Relaxed surfaces of SnS (Pnma)

Miller indices refer to the conventional cell with roughly a = 11.2 Å, b = 4.0 Å, c = 4.3 Å. A slab's termination, or an adsorbate's site, needn't be the most stable one. Unless it was free, the lattice is the bulk crystal's, which may come from another functional.

A (100) slab (4 S and 4 Sn atoms), relaxed in r2SCAN+rVV10:
8
Lattice="4.015 0 0 0 4.313 0 0 0 22.8495" pbc="T T F"
Sn 1.004 1.698 7.15
S 3.011 4.279 7.507
S 1.004 2.123 9.703
Sn 3.011 3.849 10.066
Sn 1.004 0.464 12.784
S 3.011 2.19 13.147
S 1.004 0.034 15.343
Sn 3.011 2.615 15.699

A (011) slab (16 S and 16 Sn atoms), relaxed in r2SCAN+rVV10:
32
Lattice="5.8925 0 0 0 11.2665 0 0 0 24.4145" pbc="T T F"
S 2.565 1.699 7.215
S 5.512 3.934 7.215
Sn 5.839 1.363 7.257
Sn 2.893 4.27 7.257
S 4.159 7.255 8.607
S 1.212 9.645 8.607
Sn 0.915 7.105 8.731
Sn 3.862 9.795 8.731
Sn 2.844 1.435 9.833
Sn 5.79 4.198 9.833
S 5.547 1.622 9.914
S 2.6 4.011 9.914
Sn 3.898 6.965 11.274
Sn 0.952 9.935 11.274
S 1.205 7.336 11.354
S 4.152 9.564 11.354
Sn 5.783 1.332 13.14
S 2.583 1.702 13.06
S 5.53 3.931 13.06
Sn 2.837 4.302 13.14
S 4.134 7.256 14.501
S 1.188 9.644 14.501
Sn 0.945 7.068 14.582
Sn 3.891 9.831 14.582
Sn 2.873 1.471 15.683
Sn 5.819 4.162 15.683
S 5.523 1.622 15.807
S 2.576 4.012 15.807
Sn 3.842 6.996 17.158
S 1.223 7.332 17.2
S 4.17 9.567 17.2
Sn 0.895 9.904 17.158

A (100) slab (8 S and 8 Sn atoms), relaxed in r2SCAN+rVV10 with the first 8 atoms held:
16
Lattice="4.015 0 0 0 4.313 0 0 0 34.116" pbc="T T F"
Sn 1.004 0.506 12.773
S 3.011 2.267 13.09
S 1.004 0.111 15.392
Sn 3.011 2.662 15.71
Sn 1.004 1.651 18.406
S 3.011 4.202 18.724
S 1.004 2.046 21.026
Sn 3.011 3.807 21.343
Sn 1.004 1.698 7.15
S 3.011 4.279 7.507
S 1.004 2.123 9.703
Sn 3.011 3.849 10.066
Sn 1.004 0.464 24.05
S 3.011 2.19 24.413
S 1.004 0.034 26.609
Sn 3.011 2.615 26.966
